Relaxed crystal structures

CaSi2B2O8 (Pnma), relaxed in r2SCAN:
{"group": "Pnma", "cell": {"a": 8.038, "b": 7.734, "c": 8.773}, "sites": [["Ca", "4c", 0.3853, 0.25, 0.0769], ["B", "8d", 0.2582, 0.4206, 0.4195], ["Si", "8d", 0.0531, 0.9444, 0.1924], ["O", "8d", 0.1935, 0.9965, 0.0681], ["O", "8d", 0.126, 0.9577, 0.365], ["O", "8d", 0.3991, 0.0786, 0.3142], ["O", "4c", 0.5141, 0.25, 0.6634], ["O", "4c", 0.1832, 0.25, 0.4288]]}

Ca2TaSbO7 (Imma), relaxed in r2SCAN:
{"group": "Imma", "cell": {"a": 7.308, "b": 7.382, "c": 10.403}, "sites": [["Ca", "4b", 0, 0, 0.5], ["Ca", "4d", 0.25, 0.25, 0.75], ["Ta", "4a", 0, 0, 0], ["Sb", "4c", 0.25, 0.25, 0.25], ["O", "4e", 0, 0.25, 0.9333], ["O", "4e", 0, 0.25, 0.3235], ["O", "16j", 0.1949, 0.4431, 0.1253], ["O", "4e", 0, 0.25, 0.6254]]}

Ca4Sb6O19 (I23), relaxed in r2SCAN:
{"group": "I23", "cell": {"a": 9.244}, "sites": [["Ca", "8c", 0.1408, 0.1408, 0.1408], ["Sb", "12e", 0.3353, 0.5, 0], ["O", "12d", 0.3581, 0, 0], ["O", "24f", 0.3273, 0.2863, 0.0115], ["O", "2a", 0, 0, 0]]}

CaLaSnSbO7 (Imma), relaxed in r2SCAN:
{"group": "Imma", "cell": {"a": 7.499, "b": 7.428, "c": 10.533}, "sites": [["Ca", "4b", 0, 0, 0.5], ["La", "4d", 0.25, 0.25, 0.75], ["Sn", "4a", 0, 0, 0], ["Sb", "4c", 0.25, 0.25, 0.25], ["O", "4e", 0, 0.25, 0.9185], ["O", "4e", 0, 0.25, 0.3185], ["O", "16j", 0.2051, 0.4457, 0.126], ["O", "4e", 0, 0.25, 0.6216]]}

Ca2TaSbO7 (P-4m2), relaxed in r2SCAN:
{"group": "P-4m2", "cell": {"a": 7.346, "c": 10.394}, "sites": [["Ca", "4j", 0.2494, 0, 0.6254], ["Ca", "4k", 0.2503, 0.5, 0.1253], ["Sb", "4j", 0.2494, 0, 0.1234], ["Ta", "4k", 0.2493, 0.5, 0.6259], ["O", "1b", 0.5, 0.5, 0], ["O", "1d", 0, 0, 0.5], ["O", "2g", 0, 0.5, 0.2521], ["O", "2e", 0, 0, 0.1964], ["O", "4h", 0.1983, 0.1983, 0], ["O", "2g", 0, 0.5, 0.9499], ["O", "8l", 0.1928, 0.3052, 0.7515], ["O", "2g", 0, 0.5, 0.5582], ["O", "2f", 0.5, 0.5, 0.307], ["O", "4i", 0.3078, 0.3078, 0.5]]}

CaPbSb2O7 (Imma), relaxed in r2SCAN:
{"group": "Imma", "cell": {"a": 7.488, "b": 7.392, "c": 10.553}, "sites": [["Pb", "4b", 0, 0, 0.5], ["Ca", "4d", 0.25, 0.25, 0.75], ["Sb", "4a", 0, 0, 0], ["Sb", "4c", 0.25, 0.25, 0.25], ["O", "4e", 0, 0.25, 0.9301], ["O", "4e", 0, 0.25, 0.3168], ["O", "16j", 0.1917, 0.4473, 0.1273], ["O", "4e", 0, 0.25, 0.6395]]}

Ca2TaSbO7 (C2/m), relaxed in r2SCAN:
{"group": "C2/m", "cell": {"a": 12.694, "b": 22.082, "c": 7.337, "beta": 125.05}, "sites": [["Ca", "2a", 0, 0, 0], ["Ca", "2c", 0, 0, 0.5], ["Ca", "4g", 0, 0.3334, 0], ["Ca", "4h", 0, 0.3334, 0.5], ["Ca", "4e", 0.25, 0.25, 0], ["Ca", "8j", 0.2505, 0.0832, 0.0003], ["Ta", "4g", 0, 0.167, 0], ["Ta", "8j", 0.2499, 0.0835, 0.5008], ["Sb", "2b", 0, 0.5, 0], ["Sb", "2d", 0, 0.5, 0.5], ["Sb", "4h", 0, 0.1677, 0.5], ["Sb", "4f", 0.25, 0.25, 0.5], ["O", "4i", 0.1238, 0, 0.8742], ["O", "8j", 0.1254, 0.3337, 0.8756], ["O", "4i", 0.4263, 0, 0.1766], ["O", "4i", 0.8172, 0, 0.5651], ["O", "8j", 0.6246, 0.0645, 0.5686], ["O", "8j", 0.6248, 0.0644, 0.1798], ["O", "8j", 0.4311, 0.3325, 0.1821], ["O", "8j", 0.8189, 0.333, 0.5691], ["O", "8j", 0.6248, 0.2666, 0.5735], ["O", "8j", 0.6245, 0.3972, 0.5695], ["O", "8j", 0.6257, 0.2684, 0.1821], ["O", "8j", 0.6252, 0.397, 0.1832]]}

Ca2TaSbO7 (Imma), relaxed in r2SCAN:
{"group": "Imma", "cell": {"a": 7.339, "b": 10.351, "c": 7.469}, "sites": [["Ca", "4a", 0, 0, 0], ["Ca", "4c", 0.25, 0.25, 0.25], ["Sb", "4b", 0, 0, 0.5], ["Ta", "4d", 0.25, 0.25, 0.75], ["O", "4e", 0, 0.25, 0.8394], ["O", "8h", 0, 0.0948, 0.2699], ["O", "16j", 0.2041, 0.1175, 0.5661]]}
